Relaxed structures: CuCdAlTe3

In CuCdAlTe3, every Cu atom was replaced by Li or Au. Each began in the structure of CuCdAlTe3, and the atoms and the lattice relaxed within its symmetry.

CuCdAlTe3 (Cm), relaxed in PBEsol (VASP):
{"group": "Cm", "cell": {"a": 14.416, "b": 4.343, "c": 6.184, "beta": 115.29}, "sites": [["Al", "2a", 0.1596, 0.5, 0.6326], ["Cd", "2a", 0.3324, 0, 0.3158], ["Cu", "2a", 0.4999, 0.5, 0.999], ["Te", "2a", 0.0036, 0.5, 0.2153], ["Te", "2a", 0.1509, 0, 0.8809], ["Te", "2a", 0.3358, 0.5, 0.6051]]}

CuCdAlTe3 (Cm), relaxed in vdW-DF-cx (SIESTA):
{"group": "Cm", "cell": {"a": 14.547, "b": 4.388, "c": 6.236, "beta": 115.22}, "sites": [["Al", "2a", 0.1599, 0.5, 0.6327], ["Cd", "2a", 0.3318, 0, 0.3149], ["Cu", "2a", 0.0001, 0, 0.0005], ["Te", "2a", 0.0037, 0.5, 0.2184], ["Te", "2a", 0.1517, 0, 0.8798], ["Te", "2a", 0.3351, 0.5, 0.6024]]}

LiCdAlTe3 (Cm), relaxed in PBEsol (VASP):
{"group": "Cm", "cell": {"a": 14.718, "b": 4.385, "c": 6.371, "beta": 115.5}, "sites": [["Al", "2a", 0.3392, 0, 0.3676], ["Cd", "2a", 0.1693, 0.5, 0.6851], ["Li", "2a", 0.0004, 0, 0.0029], ["Te", "2a", 0.1714, 0, 0.4131], ["Te", "2a", 0.341, 0.5, 0.1225], ["Te", "2a", 0.4964, 0, 0.7601]]}

LiCdAlTe3 (Cm), relaxed in HSE06 (VASP):
{"group": "Cm", "cell": {"a": 14.835, "b": 4.399, "c": 6.436, "beta": 115.59}, "sites": [["Al", "2a", 0.1606, 0.5, 0.6319], ["Cd", "2a", 0.3311, 0, 0.3154], ["Li", "2a", 0.4996, 0.5, 0.9967], ["Te", "2a", 0.0047, 0.5, 0.2434], ["Te", "2a", 0.1594, 0, 0.8743], ["Te", "2a", 0.327, 0.5, 0.587]]}

AuCdAlTe3 (Cm), relaxed in PBEsol (VASP):
{"group": "Cm", "cell": {"a": 14.692, "b": 4.458, "c": 6.314, "beta": 115.44}, "sites": [["Al", "2a", 0.1613, 0.5, 0.6893], ["Au", "2a", 0.0026, 0, 0.004], ["Cd", "2a", 0.3287, 0, 0.3403], ["Te", "2a", 0.0015, 0.5, 0.7676], ["Te", "2a", 0.1581, 0, 0.4416], ["Te", "2a", 0.3301, 0.5, 0.0731]]}

AuCdAlTe3 (Cm), relaxed in HSE06 (VASP):
{"group": "Cm", "cell": {"a": 14.782, "b": 4.473, "c": 6.378, "beta": 115.54}, "sites": [["Al", "2a", 0.1606, 0.5, 0.6314], ["Au", "2a", 0.0037, 0, 0.002], ["Cd", "2a", 0.3288, 0, 0.318], ["Te", "2a", 0.0024, 0.5, 0.2398], ["Te", "2a", 0.1589, 0, 0.8711], ["Te", "2a", 0.3278, 0.5, 0.5864]]}

AuCdAlTe3 (Cm), relaxed in vdW-DF-cx (SIESTA):
{"group": "Cm", "cell": {"a": 14.821, "b": 4.483, "c": 6.434, "beta": 115.71}, "sites": [["Al", "2a", 0.1611, 0.5, 0.6912], ["Au", "2a", 0.0057, 0, 0.0076], ["Cd", "2a", 0.3263, 0, 0.3358], ["Te", "2a", 0.1597, 0, 0.4479], ["Te", "2a", 0.3297, 0.5, 0.0734], ["Te", "2a", 0.4999, 0, 0.7598]]}
